Relaxed point defects in SrAl2S4 (Cccm)

Each is one defect in a periodic cell, named by the atoms that it adds and removes. Nearby atoms may have rearranged, and its site needn't be the most stable one. Unless it was free, the lattice is the bulk crystal's, which may come from another functional.

S in place of one Sr atom (Al16S33Sr7, charge +5, atomic moments summing to 0.6 μB), loosely relaxed in r2SCAN:
56
Lattice="11.8732 0 0 5.9366 -10.5557 0 5.9366 0 -10.5834" pbc="T T T"
Al 20.745 -8.065 -10.56
Al 17.827 -7.779 -10.557
S 10.316 -6.307 -10.565
Al 14.821 -7.996 -10.538
Al 11.897 -7.91 -10.481
S 13.246 -0.947 -10.539
S 16.352 -2.302 -8.98
S 19.31 -7.899 -8.853
S 10.375 -2.644 -8.922
S 13.377 -7.976 -8.808
Sr 14.81 -5.273 -8.089
Sr 8.692 -5.137 -8.029
Sr 11.856 -0.004 -7.985
S 16.389 -7.865 -7.139
S 13.338 -2.668 -7.147
S 7.415 -2.499 -7.039
S 10.577 -8.412 -6.842
S 11.662 -10.239 -6.607
Al 14.926 -7.897 -5.503
Al 14.761 -2.606 -5.479
Al 17.828 -7.869 -5.382
S 7.616 -6.334 -5.352
S 10.319 -4.369 -5.415
S 16.249 -4.281 -5.41
Al 11.872 -2.746 -5.388
S 10.476 -0.951 -5.387
S 19.179 -9.725 -5.311
S 13.451 -6.198 -5.346
Al 6.07 -2.86 -5.323
Al 8.924 -2.543 -5.35
S 13.181 -9.665 -5.2
S 4.645 -0.862 -5.206
Al 8.855 -8.191 -5.096
Al 11.878 -7.66 -4.998
S 16.257 -7.962 -3.718
S 13.414 -2.607 -3.705
S 7.461 -2.66 -3.607
S 10.357 -7.963 -3.446
Sr 11.746 -0.01 -2.786
Sr 14.887 -5.289 -2.663
Sr 8.919 -5.245 -2.686
Sr 5.977 -0.06 -2.43
S 4.487 -2.649 -1.768
S 10.411 -2.612 -1.797
S 7.389 -7.968 -1.666
S 13.356 -7.955 -1.709
S 1.463 -0.904 -0.257
S 16.391 -9.684 -0.066
S 10.296 -6.202 -0.065
S 7.561 -4.32 -0.055
S 13.422 -4.291 -0.099
Al 11.876 -2.664 -0.094
Al 3.01 -2.549 -0.064
Al 8.924 -2.484 -0.106
S 10.471 -9.582 -0.012
Al 5.938 -2.778 -0.02

S in place of one Sr atom (Al16S33Sr7, charge -1, atomic moments summing to 0.7 μB), relaxed in r2SCAN:
56
Lattice="11.8732 0 0 5.9366 -10.5557 0 5.9366 0 -10.5834" pbc="T T T"
S 16.382 -9.552 -10.574
Al 17.808 -7.779 -10.579
S 10.321 -6.223 -10.555
S 16.248 -6.165 -10.554
Al 14.819 -7.953 -10.519
Al 11.894 -7.831 -10.487
S 13.552 -4.163 -10.534
S 19.291 -7.911 -8.877
S 10.416 -2.611 -8.895
S 15.694 -1.41 -8.881
S 13.373 -7.843 -8.822
S 16.865 -3.044 -8.67
Sr 17.759 -10.524 -7.917
Sr 8.961 -5.267 -7.877
Sr 14.77 -5.343 -7.863
S 16.327 -7.921 -6.954
S 10.383 -7.833 -7.008
S 13.384 -2.667 -6.952
S 7.572 -2.693 -6.94
S 19.226 -9.581 -5.305
Al 8.937 -7.977 -5.319
Al 11.883 -7.861 -5.342
Al 17.818 -7.787 -5.267
S 7.51 -6.192 -5.255
S 13.462 -6.238 -5.254
S 16.291 -4.337 -5.286
Al 6.005 -2.706 -5.33
S 4.569 -0.956 -5.305
S 13.285 -9.628 -5.237
Al 14.841 -8.062 -5.232
S 10.363 -4.356 -5.187
Al 11.924 -2.764 -5.234
Al 8.959 -2.553 -5.221
Al 14.898 -2.533 -5.245
S 10.544 -0.956 -5.235
S 10.394 -7.898 -3.598
S 16.357 -7.913 -3.553
S 13.404 -2.659 -3.545
S 7.445 -2.633 -3.548
Sr 11.78 -10.505 -2.747
Sr 14.903 -5.306 -2.663
Sr 17.906 -10.511 -2.648
Sr 8.902 -5.288 -2.619
S 7.417 -7.872 -1.654
S 13.342 -7.863 -1.702
S 4.473 -2.684 -1.745
S 10.426 -2.594 -1.671
Al 8.803 -2.254 -0.186
S 7.144 -0.783 -0.173
S 16.4 -9.594 -0.102
Al 12.017 -2.767 -0.097
S 1.434 -0.95 -0.065
Al 14.829 -8.001 -0.01
S 13.545 -4.378 -0.039
Al 5.916 -2.699 -0.034
Al 3.007 -2.518 -0.035

S in place of one Sr atom (Al16S33Sr7, charge -3, atomic moments summing to 0.6 μB), relaxed in r2SCAN:
56
Lattice="11.8732 0 0 5.9366 -10.5557 0 5.9366 0 -10.5834" pbc="T T T"
Al 11.947 -2.827 -10.577
S 19.365 -7.965 -9.006
S 13.434 -7.815 -8.962
S 10.443 -2.659 -8.913
S 16.385 -2.686 -8.925
Sr 8.928 -5.296 -8.041
Sr 11.9 0 -8.015
Sr 14.901 -5.164 -7.934
S 7.501 -2.721 -7.153
S 10.403 -7.805 -7.127
S 16.343 -7.807 -7.114
S 13.476 -2.474 -6.909
S 4.708 -0.827 -5.8
S 19.181 -9.457 -5.537
Al 11.922 -7.829 -5.48
Al 5.985 -2.642 -5.507
Al 14.876 -7.984 -5.381
Al 8.955 -7.925 -5.428
Al 17.815 -7.687 -5.42
S 13.482 -6.192 -5.416
S 7.529 -6.121 -5.358
S 10.279 -4.364 -5.441
Al 11.89 -2.825 -5.379
Al 8.919 -2.539 -5.449
S 10.533 -0.973 -5.367
S 13.351 -9.572 -5.348
S 16.223 -4.149 -5.215
Al 14.861 -2.253 -5.007
S 16.384 -7.864 -3.701
S 10.452 -7.811 -3.734
S 7.448 -2.591 -3.736
S 13.127 -3.07 -3.575
S 3.215 -0.594 -3.462
Sr 12.185 -0.074 -2.797
Sr 5.952 -0.016 -2.823
Sr 14.87 -5.339 -2.714
Sr 8.981 -5.229 -2.73
S 7.492 -7.874 -1.786
S 13.408 -7.947 -1.814
S 4.6 -2.908 -1.697
S 10.41 -2.627 -1.741
S 16.502 -9.656 -0.223
S 10.526 -9.587 -0.085
Al 14.928 -8.102 -0.133
Al 8.951 -7.966 -0.06
Al 11.943 -7.815 -0.109
S 4.407 -6.274 -0.077
S 10.396 -6.2 -0.103
Al 3.044 -2.599 -0.093
S 1.513 -0.995 -0.138
Al 6.006 -7.879 -0.049
S 7.613 -4.373 -0.009
S 13.48 -4.371 -0.047
Al 11.927 -2.711 -0.031
Al 8.985 -2.542 -0.009
S 7.353 -0.988 -0.046

S in place of one Al atom (Al15S33Sr8, charge +1), loosely relaxed in r2SCAN:
56
Lattice="11.8732 0 0 5.9366 -10.5557 0 5.9366 0 -10.5834" pbc="T T T"
S 12.028 -7.581 -10.577
S 13.479 -8.072 -8.887
S 19.317 -7.944 -8.868
S 10.355 -2.639 -8.882
S 16.286 -2.602 -8.879
Sr 14.874 -5.264 -7.923
Sr 8.841 -5.245 -7.907
Sr 5.961 -0.068 -7.862
Sr 11.876 -0.054 -7.936
S 10.407 -7.93 -7.009
S 16.288 -7.946 -7.012
S 7.401 -2.65 -6.987
S 13.348 -2.669 -7.015
S 13.257 -9.627 -5.275
S 19.195 -9.628 -5.317
Al 8.905 -8.041 -5.322
Al 14.842 -8.041 -5.27
Al 11.852 -7.826 -5.277
Al 17.789 -7.826 -5.311
S 7.5 -6.243 -5.285
S 13.436 -6.243 -5.304
S 10.278 -4.355 -5.295
S 16.214 -4.355 -5.298
Al 5.926 -2.776 -5.276
Al 11.863 -2.776 -5.317
Al 8.885 -2.543 -5.283
Al 14.821 -2.542 -5.308
S 4.534 -0.963 -5.283
S 10.471 -0.963 -5.309
S 10.347 -7.951 -3.577
S 16.341 -7.935 -3.582
S 7.408 -2.671 -3.577
S 13.335 -2.653 -3.605
Sr 8.94 -5.26 -2.667
Sr 14.779 -5.244 -2.687
Sr 5.943 -0.057 -2.658
Sr 11.899 -0.068 -2.73
S 7.525 -8.053 -1.689
S 13.382 -7.95 -1.73
S 4.422 -2.642 -1.709
S 10.351 -2.604 -1.71
S 10.571 -9.677 -0.01
S 16.658 -9.224 -0.007
Al 9.047 -8.096 -0.001
Al 11.926 -7.839 -0.007
Al 14.8 -7.828 -0.007
S 10.335 -6.25 -0.004
S 4.147 -5.991 -0.01
S 7.485 -4.397 -0.004
S 13.377 -4.314 -0.006
Al 5.897 -2.785 -0.003
Al 11.828 -2.716 -0.003
Al 8.873 -2.576 -0.003
Al 2.936 -2.533 -0.005
S 7.318 -0.981 -0.002
S 1.36 -0.921 -0.003

S in place of one Al atom (Al15S33Sr8, charge +2, atomic moments summing to 0.7 μB), relaxed in r2SCAN:
56
Lattice="11.8732 0 0 5.9366 -10.5557 0 5.9366 0 -10.5834" pbc="T T T"
S 12.06 -7.753 -10.573
S 13.383 -8.06 -8.961
S 19.298 -7.913 -8.859
S 16.341 -2.666 -8.886
S 10.41 -2.601 -8.878
Sr 14.881 -5.215 -7.897
Sr 11.908 -0.047 -7.933
Sr 8.847 -5.219 -7.834
Sr 5.91 -0.13 -7.816
S 10.379 -7.925 -7.006
S 16.227 -7.943 -7.032
S 13.376 -2.65 -7.022
S 7.406 -2.649 -6.98
S 13.222 -9.62 -5.278
S 19.16 -9.62 -5.315
Al 8.865 -8.035 -5.324
Al 14.802 -8.036 -5.272
Al 11.812 -7.82 -5.262
Al 17.747 -7.822 -5.329
S 7.461 -6.238 -5.276
S 13.399 -6.238 -5.314
S 10.291 -4.355 -5.294
S 16.227 -4.355 -5.298
Al 5.942 -2.779 -5.256
Al 11.879 -2.779 -5.337
Al 8.898 -2.539 -5.287
Al 14.833 -2.539 -5.302
S 4.543 -0.966 -5.258
S 10.48 -0.965 -5.335
S 10.285 -7.948 -3.562
S 16.311 -7.934 -3.588
S 7.436 -2.654 -3.569
S 13.339 -2.652 -3.611
Sr 14.788 -5.222 -2.76
Sr 11.848 -0.127 -2.775
Sr 8.945 -5.216 -2.694
Sr 5.973 -0.048 -2.662
S 13.366 -7.918 -1.733
S 10.407 -2.668 -1.707
S 4.478 -2.605 -1.715
S 7.433 -8.047 -1.61
S 10.569 -9.686 -0.009
S 16.6 -9.293 -0.006
Al 9.085 -8.092 0
Al 11.92 -7.833 -0.005
Al 14.766 -7.826 -0.002
S 10.319 -6.245 -0.003
S 4.056 -5.908 -0.004
S 7.502 -4.392 -0.005
S 13.529 -4.339 -0.007
Al 5.951 -2.75 -0.004
Al 11.878 -2.763 -0.004
Al 8.912 -2.596 -0.004
Al 3.016 -2.485 -0.006
S 7.395 -0.96 -0.004
S 1.365 -0.944 -0.003

Sr in place of one S atom (Al16S31Sr9, charge +2), relaxed in r2SCAN:
56
Lattice="11.8732 0 0 5.9366 -10.5557 0 5.9366 0 -10.5834" pbc="T T T"
Al 12 -7.917 -10.56
S 16.118 -6.262 -10.562
S 16.284 -9.614 -10.541
S 22.346 -9.633 -10.518
Al 14.619 -8.032 -10.497
Al 20.769 -8.031 -10.518
S 19.293 -4.372 -10.494
Al 8.869 -2.582 -10.537
S 7.326 -0.957 -10.533
S 10.383 -6.264 -10.45
S 19.189 -7.837 -8.866
S 10.424 -2.786 -8.877
S 16.272 -2.615 -8.893
Sr 12.531 -5.427 -8.03
Sr 11.822 -0.052 -7.969
Sr 8.883 -5.303 -7.946
Sr 17.165 -5.305 -7.922
Sr 5.851 -0.079 -7.915
S 10.459 -7.856 -7.05
S 16.265 -8.021 -7.022
S 7.315 -2.781 -6.995
S 13.316 -2.68 -7.011
S 19.21 -9.677 -5.363
Al 8.88 -8.053 -5.374
S 7.424 -6.272 -5.413
S 10.299 -4.393 -5.375
S 13.222 -9.66 -5.318
Al 14.807 -8.071 -5.301
Al 17.76 -7.936 -5.297
S 13.416 -6.262 -5.284
Al 11.841 -2.743 -5.287
Al 8.864 -2.597 -5.321
Al 14.796 -2.609 -5.304
S 4.493 -0.997 -5.283
S 10.415 -0.982 -5.328
Al 11.849 -7.86 -5.235
S 16.221 -4.395 -5.223
Al 5.899 -2.775 -5.197
S 10.307 -7.958 -3.621
S 16.282 -7.97 -3.6
S 7.433 -2.665 -3.574
S 13.316 -2.69 -3.594
Sr 8.864 -5.345 -2.677
Sr 14.81 -5.324 -2.605
Sr 5.855 -0.015 -2.632
Sr 11.853 -0.019 -2.644
S 7.39 -7.965 -1.816
S 13.354 -7.946 -1.66
S 4.345 -2.661 -1.716
S 10.355 -2.657 -1.722
S 7.46 -4.356 -0.093
Al 5.888 -2.756 -0.098
Al 11.776 -7.858 -0.042
Al 11.821 -2.703 -0.026
Al 8.863 -2.553 -0.027
S 7.271 -0.96 -0.023

Sr in place of one S atom (Al16S31Sr9, charge +4), relaxed in r2SCAN:
56
Lattice="11.8732 0 0 5.9366 -10.5557 0 5.9366 0 -10.5834" pbc="T T T"
S 16.431 -9.597 -10.578
Al 20.695 -7.935 -10.58
S 13.394 -4.331 -10.566
Al 17.839 -7.729 -10.495
S 19.381 -4.259 -10.526
Al 17.79 -2.706 -10.513
S 7.29 -0.837 -10.422
S 16.263 -2.668 -8.852
S 10.388 -2.48 -8.86
S 19.311 -7.829 -8.808
Sr 8.868 -5.17 -7.906
Sr 14.936 -5.213 -7.911
Sr 5.189 -0.006 -7.902
Sr 8.905 -0.025 -7.921
Sr 12.484 -0.037 -7.902
S 13.401 -2.705 -6.992
S 7.367 -2.49 -6.986
S 16.242 -7.972 -6.926
S 10.363 -7.803 -6.89
S 13.222 -9.575 -5.384
S 10.491 -0.906 -5.427
Al 17.804 -7.803 -5.257
S 7.436 -6.159 -5.301
S 10.237 -4.306 -5.302
Al 11.859 -2.776 -5.348
Al 8.879 -2.487 -5.277
S 19.22 -9.583 -5.239
Al 14.792 -7.968 -5.175
Al 8.842 -7.928 -5.217
Al 11.853 -7.748 -5.217
S 13.427 -6.178 -5.244
S 16.25 -4.315 -5.245
Al 5.899 -2.674 -5.241
Al 14.817 -2.549 -5.224
S 4.46 -0.9 -5.18
S 13.27 -2.644 -3.589
S 7.42 -2.536 -3.574
S 10.316 -7.89 -3.458
S 16.355 -7.904 -3.486
Sr 8.804 -5.048 -2.695
Sr 11.861 -0.15 -2.712
Sr 14.698 -5.152 -2.612
Sr 6.019 -0.013 -2.612
S 7.407 -7.909 -1.972
S 13.288 -7.859 -1.685
S 4.425 -2.557 -1.698
S 10.417 -2.616 -1.67
Al 9.406 -8.016 -1.08
Al 5.444 -7.711 -1.033
S 16.366 -9.521 -0.157
S 10.257 -6.205 -0.117
S 4.3 -6.115 -0.109
Al 5.927 -2.688 -0.017
Al 8.885 -2.561 -0.018
Al 2.955 -2.465 -0.011
S 7.376 -0.912 -0.027

Sr in place of one S atom (Al16S31Sr9, charge -2), relaxed in r2SCAN:
56
Lattice="11.8732 0 0 5.9366 -10.5557 0 5.9366 0 -10.5834" pbc="T T T"
Al 20.817 -8.124 -10.582
Al 12.091 -7.978 -10.552
Al 17.709 -7.809 -10.574
S 16.349 -9.549 -10.482
S 10.331 -6.312 -10.454
S 13.518 -4.298 -10.523
S 16.43 -2.524 -8.965
S 19.337 -8.017 -8.905
S 10.459 -2.726 -8.925
Al 13.87 -7.974 -8.656
Sr 17.748 -10.497 -8.056
Sr 15.653 -5.255 -8.11
Sr 8.425 -5.383 -8.004
Sr 12.036 -5.434 -8.045
Sr 11.942 -10.553 -7.947
S 16.701 -7.805 -7.119
S 10.43 -7.897 -6.983
S 13.41 -2.767 -7.036
S 7.395 -2.686 -6.997
Al 14.682 -8.197 -6.046
S 13.412 -6.281 -5.4
S 10.334 -4.414 -5.448
S 10.503 -1.017 -5.371
S 19.257 -9.665 -5.311
Al 8.918 -8.047 -5.266
Al 11.903 -2.796 -5.329
Al 14.855 -2.656 -5.28
Al 8.927 -2.614 -5.327
S 4.5 -1.016 -5.276
S 13.157 -9.747 -5.166
Al 11.894 -7.908 -5.203
Al 17.827 -7.862 -5.191
S 7.544 -6.248 -5.211
S 16.317 -4.402 -5.235
Al 5.964 -2.745 -5.225
S 16.03 -8.14 -3.935
S 10.376 -7.968 -3.556
S 13.351 -2.757 -3.615
S 7.496 -2.699 -3.59
Sr 17.743 -10.428 -2.67
Sr 14.902 -5.552 -2.703
Sr 11.767 -10.486 -2.489
Sr 8.873 -5.557 -2.406
S 7.111 -7.865 -1.951
S 4.542 -2.675 -1.765
S 10.402 -2.642 -1.791
S 13.379 -7.981 -1.675
S 10.684 -5.915 -0.115
S 13.567 -4.327 -0.116
Al 11.93 -2.785 -0.134
Al 6.005 -2.709 -0.065
Al 3.047 -2.529 -0.079
Al 8.984 -2.479 -0.054
S 1.447 -0.976 -0.083
S 16.416 -9.723 -0.02
S 7.382 -0.92 -0.016

Sr in place of one S atom (Al16S31Sr9, charge -4), loosely relaxed in r2SCAN:
56
Lattice="11.8732 0 0 5.9366 -10.5557 0 5.9366 0 -10.5834" pbc="T T T"
Al 20.781 -8.133 -10.577
Al 12.156 -7.969 -10.443
S 10.321 -6.345 -10.438
S 19.138 -8.128 -9.016
S 16.345 -2.68 -8.959
S 10.456 -2.569 -8.978
Sr 16.528 -10.062 -8.299
Al 13.61 -8.044 -8.341
Sr 11.94 -5.427 -8.061
Sr 5.94 -0.073 -8.06
Sr 8.252 -5.618 -7.872
Sr 15.511 -5.425 -7.91
S 10.002 -7.922 -7.148
S 13.482 -2.827 -7.059
S 7.444 -2.731 -7.041
S 16.869 -7.702 -6.652
Al 12.121 -7.913 -5.991
Al 14.881 -8.067 -5.608
S 10.376 -4.373 -5.482
Al 11.961 -2.769 -5.397
Al 8.977 -2.579 -5.366
S 4.552 -1.002 -5.362
S 10.562 -0.993 -5.4
S 13.377 -9.774 -5.268
S 13.611 -6.181 -5.28
Al 6.03 -2.715 -5.266
Al 14.901 -2.659 -5.306
Al 8.983 -8.026 -5.182
S 16.399 -4.361 -5.178
S 19.349 -9.657 -4.972
S 7.611 -6.185 -4.971
Al 18.004 -7.858 -4.613
S 10.764 -7.814 -3.902
S 16.062 -8.177 -3.577
S 13.383 -2.732 -3.643
S 7.543 -2.631 -3.631
Sr 11.919 -10.378 -2.739
Sr 14.985 -5.474 -2.655
Sr 11.887 -0.031 -2.536
Sr 9.018 -5.634 -2.385
S 7.1 -7.852 -1.95
S 13.447 -7.874 -1.754
S 10.375 -2.775 -1.803
S 4.497 -2.62 -1.809
S 10.398 -9.4 -0.474
Al 11.794 -7.732 -0.199
S 13.698 -4.469 -0.064
Al 11.804 -3.255 -0.099
Al 3.022 -2.575 -0.098
Al 5.99 -2.605 -0.129
Al 8.927 -2.522 -0.079
S 1.275 -1.231 -0.067
S 7.411 -0.889 -0.146
S 16.4 -9.721 -0.02
S 10.758 -5.755 -0.008
S 7.471 -4.292 -0.012

Sr in place of one S atom (Al16S31Sr9, charge +3, atomic moments summing to 0.3 μB), relaxed in r2SCAN:
56
Lattice="11.8732 0 0 5.9366 -10.5557 0 5.9366 0 -10.5834" pbc="T T T"
S 16.349 -9.662 -10.582
S 22.339 -9.639 -10.521
Al 20.743 -8.037 -10.515
S 10.349 -6.241 -10.474
S 19.288 -4.373 -10.482
Al 8.866 -2.581 -10.533
S 7.32 -0.951 -10.511
S 19.189 -7.849 -8.858
S 10.422 -2.791 -8.869
S 16.261 -2.637 -8.88
Sr 8.854 -5.298 -7.931
Sr 12.441 -5.257 -7.928
Sr 17.13 -5.312 -7.891
Sr 5.804 -0.133 -7.865
Sr 11.84 -0.062 -7.944
S 10.469 -7.845 -7.052
S 16.266 -8.036 -7.017
S 7.296 -2.789 -6.992
S 13.334 -2.615 -6.983
Al 8.888 -8.045 -5.374
S 7.42 -6.269 -5.407
S 10.316 -4.374 -5.402
S 13.225 -9.658 -5.322
S 19.222 -9.673 -5.338
Al 14.813 -8.073 -5.29
Al 17.764 -7.943 -5.295
S 13.423 -6.259 -5.281
Al 11.842 -2.709 -5.274
Al 8.86 -2.581 -5.341
Al 14.801 -2.594 -5.264
S 10.404 -0.963 -5.32
Al 11.853 -7.856 -5.23
S 16.207 -4.393 -5.202
Al 5.897 -2.789 -5.178
S 4.502 -0.996 -5.241
S 16.296 -7.977 -3.587
S 10.308 -7.948 -3.614
S 7.452 -2.672 -3.575
S 13.302 -2.692 -3.57
Sr 8.907 -5.279 -2.722
Sr 11.821 -0.087 -2.671
Sr 5.916 -0.043 -2.653
Sr 14.781 -5.311 -2.613
S 7.388 -7.966 -1.799
S 13.374 -7.957 -1.678
S 4.343 -2.666 -1.709
S 10.351 -2.674 -1.704
Al 5.902 -7.889 -0.153
Al 8.869 -8.073 -0.132
Al 11.825 -7.867 -0.055
S 7.452 -4.392 -0.065
Al 5.887 -2.773 -0.096
S 10.213 -6.272 -0.015
Al 11.821 -2.706 -0.005
Al 8.852 -2.584 -0.009
S 7.278 -0.983 -0.014

Sr in place of one S atom (Al16S31Sr9, charge +1, atomic moments summing to 0.3 μB), relaxed in r2SCAN:
56
Lattice="11.8732 0 0 5.9366 -10.5557 0 5.9366 0 -10.5834" pbc="T T T"
Al 8.866 -2.551 -10.554
S 16.271 -9.574 -10.524
S 22.343 -9.649 -10.536
Al 20.774 -8.042 -10.53
Al 11.992 -7.915 -10.533
S 10.359 -6.272 -10.478
S 19.305 -4.342 -10.525
S 7.315 -0.935 -10.544
Al 14.639 -7.922 -10.412
S 19.193 -7.86 -8.888
S 10.402 -2.728 -8.893
S 16.27 -2.595 -8.903
Sr 12.651 -5.533 -8.054
Sr 16.995 -5.357 -7.963
Sr 8.907 -5.295 -7.959
Sr 11.821 -0.052 -7.976
Sr 5.846 -0.065 -7.924
S 16.278 -8.08 -6.989
S 10.464 -7.884 -7.035
S 7.312 -2.753 -6.985
S 13.296 -2.694 -7.005
S 19.227 -9.695 -5.353
Al 8.887 -8.061 -5.368
S 7.428 -6.29 -5.401
S 13.225 -9.675 -5.307
Al 14.811 -8.08 -5.279
Al 17.775 -7.956 -5.284
S 10.273 -4.378 -5.336
Al 11.829 -2.747 -5.28
Al 8.852 -2.579 -5.31
Al 14.784 -2.618 -5.309
S 4.477 -0.997 -5.287
S 10.416 -0.975 -5.316
Al 11.847 -7.877 -5.218
S 13.41 -6.281 -5.227
S 16.217 -4.391 -5.204
Al 5.891 -2.771 -5.201
S 10.305 -7.978 -3.608
S 16.296 -7.983 -3.584
S 7.416 -2.657 -3.566
S 13.312 -2.691 -3.589
Sr 8.852 -5.349 -2.694
Sr 14.81 -5.328 -2.587
Sr 5.843 -0.021 -2.625
Sr 11.867 -0.009 -2.635
S 7.408 -7.958 -1.766
S 13.382 -7.98 -1.689
S 4.351 -2.649 -1.726
S 10.352 -2.641 -1.729
Al 11.802 -7.86 -0.079
S 10.274 -6.224 -0.123
S 7.455 -4.344 -0.125
Al 5.883 -2.751 -0.091
Al 11.82 -2.693 -0.032
Al 8.859 -2.553 -0.033
S 7.27 -0.954 -0.026

Sr in place of one S atom (Al16S31Sr9, charge -1, atomic moments summing to 0.3 μB), relaxed in r2SCAN:
56
Lattice="11.8732 0 0 5.9366 -10.5557 0 5.9366 0 -10.5834" pbc="T T T"
Al 8.902 -2.53 -10.579
S 7.345 -0.92 -10.557
S 16.31 -9.48 -10.515
S 10.289 -6.328 -10.485
Al 11.959 -8.1 -10.239
Al 14.738 -7.584 -10.115
S 19.211 -7.947 -8.939
S 10.413 -2.741 -8.904
S 16.312 -2.55 -8.932
Sr 12.555 -5.708 -8.144
Sr 16.497 -5.425 -8.115
Sr 11.77 -10.52 -7.995
Sr 8.633 -5.337 -7.996
Sr 11.824 -0.03 -8.025
S 10.388 -7.9 -6.983
S 13.302 -2.738 -7.016
S 7.362 -2.65 -7
S 16.318 -8.143 -6.931
S 10.26 -4.383 -5.357
S 13.216 -9.694 -5.291
S 19.226 -9.714 -5.281
Al 8.877 -8.075 -5.288
Al 14.816 -8.118 -5.257
S 7.439 -6.31 -5.296
S 13.415 -6.314 -5.267
Al 5.913 -2.759 -5.263
Al 11.837 -2.771 -5.289
Al 8.869 -2.564 -5.317
Al 14.792 -2.636 -5.322
S 4.472 -1.003 -5.306
S 10.453 -0.98 -5.306
Al 17.79 -7.958 -5.238
Al 11.829 -7.902 -5.215
S 16.242 -4.391 -5.225
S 10.323 -8.004 -3.565
S 16.296 -7.977 -3.553
S 7.409 -2.659 -3.589
S 13.328 -2.708 -3.6
Sr 8.806 -5.393 -2.662
Sr 17.858 -10.48 -2.555
Sr 14.826 -5.351 -2.57
Sr 5.821 -0.012 -2.588
S 13.415 -8.031 -1.773
S 10.372 -2.585 -1.759
S 4.405 -2.646 -1.74
S 7.413 -7.894 -1.493
S 10.59 -6.037 -0.425
Al 11.85 -7.828 -0.155
S 16.262 -9.796 -0.053
S 7.517 -4.312 -0.092
Al 5.914 -2.755 -0.079
Al 11.855 -2.698 -0.068
Al 8.899 -2.491 -0.055
Al 14.832 -8.106 -0.004
S 13.434 -4.296 -0.043
S 7.27 -0.944 -0.037

Sr in place of one S atom (Al16S31Sr9, charge -3, atomic moments summing to 0.3 μB), relaxed in r2SCAN:
56
Lattice="11.8732 0 0 5.9366 -10.5557 0 5.9366 0 -10.5834" pbc="T T T"
S 22.378 -9.713 -10.576
Al 20.849 -8.111 -10.569
Al 12.133 -7.957 -10.482
S 13.53 -4.308 -10.51
S 10.337 -6.295 -10.433
S 16.461 -2.53 -8.962
S 19.338 -7.998 -8.919
S 10.467 -2.707 -8.917
Al 13.852 -7.979 -8.62
Sr 15.694 -5.304 -8.192
Sr 17.698 -10.462 -8.076
Sr 12.084 -5.536 -7.977
Sr 8.477 -5.391 -7.969
Sr 11.996 -10.465 -7.95
S 16.689 -7.797 -7.136
S 13.394 -2.769 -7.037
S 7.397 -2.676 -7.002
S 10.34 -7.896 -6.944
Al 14.592 -8.129 -6.1
S 10.308 -4.406 -5.427
S 10.5 -1.022 -5.363
S 19.207 -9.664 -5.29
S 13.337 -6.234 -5.254
S 16.305 -4.407 -5.265
Al 11.897 -2.806 -5.327
Al 14.844 -2.664 -5.295
Al 8.915 -2.604 -5.325
S 4.488 -1.024 -5.294
S 13.123 -9.731 -5.152
Al 8.867 -8.045 -5.222
Al 11.851 -7.898 -5.211
Al 17.79 -7.85 -5.198
S 7.504 -6.233 -5.182
Al 5.951 -2.747 -5.245
S 15.98 -8.143 -3.977
S 13.354 -2.75 -3.616
S 7.476 -2.695 -3.595
S 10.346 -7.987 -3.535
Sr 17.711 -10.411 -2.66
Sr 14.916 -5.557 -2.698
Sr 11.824 -10.513 -2.524
Sr 8.852 -5.578 -2.401
S 7.025 -7.83 -1.957
S 4.569 -2.693 -1.755
S 10.406 -2.652 -1.789
S 13.45 -7.994 -1.696
S 10.744 -5.926 -0.205
Al 11.819 -7.832 -0.052
S 13.598 -4.326 -0.096
Al 11.948 -2.802 -0.141
Al 3.068 -2.52 -0.078
S 1.458 -0.983 -0.122
S 10.555 -9.626 -0.035
Al 6.025 -2.708 -0.043
Al 9.005 -2.498 -0.039
S 7.421 -0.936 -0.005

Al in place of one S atom (Al17S31Sr8, charge +1), relaxed in r2SCAN:
56
Lattice="11.8732 0 0 5.9366 -10.5557 0 5.9366 0 -10.5834" pbc="T T T"
S 7.328 -0.946 -10.579
S 13.25 -0.948 -10.578
S 16.347 -9.613 -10.538
Al 20.774 -8.107 -10.522
Al 17.774 -7.826 -10.537
S 10.397 -6.325 -10.479
S 16.15 -6.259 -10.539
S 10.385 -2.683 -8.877
S 16.337 -2.635 -8.896
S 19.282 -7.934 -8.84
Al 11.985 -6.201 -8.468
Sr 8.709 -5.203 -7.917
Sr 15.023 -5.179 -7.864
Sr 5.885 -0.091 -7.926
Sr 11.859 -0.042 -7.939
S 10.474 -7.915 -7.043
S 16.302 -7.934 -7.019
S 7.402 -2.617 -6.973
S 13.396 -2.639 -6.993
S 13.28 -9.635 -5.325
S 19.227 -9.619 -5.345
Al 8.913 -8.018 -5.313
Al 14.865 -8.048 -5.284
Al 11.913 -7.828 -5.259
Al 17.802 -7.833 -5.315
S 7.51 -6.232 -5.309
S 13.479 -6.238 -5.277
S 10.282 -4.353 -5.321
Al 11.888 -2.786 -5.318
Al 8.91 -2.529 -5.282
Al 14.838 -2.521 -5.26
S 10.504 -0.962 -5.313
S 4.545 -0.929 -5.263
S 16.257 -4.322 -5.229
Al 5.951 -2.727 -5.239
S 10.394 -7.929 -3.616
S 16.343 -7.942 -3.589
S 13.339 -2.677 -3.581
S 7.447 -2.629 -3.561
Sr 8.917 -5.282 -2.665
Sr 11.878 -0.052 -2.699
Sr 14.837 -5.282 -2.648
Sr 5.932 -0.008 -2.622
S 7.436 -7.983 -1.837
S 4.455 -2.657 -1.71
S 10.39 -2.665 -1.719
S 13.362 -7.923 -1.642
S 16.432 -9.688 -0.003
Al 6.081 -7.994 -0.044
Al 8.782 -8.041 -0.012
S 7.521 -4.345 -0.028
S 13.463 -4.347 -0.023
Al 5.928 -2.759 -0.003
Al 11.876 -2.755 -0.027
Al 2.983 -2.528 -0.003
Al 8.91 -2.527 -0.017
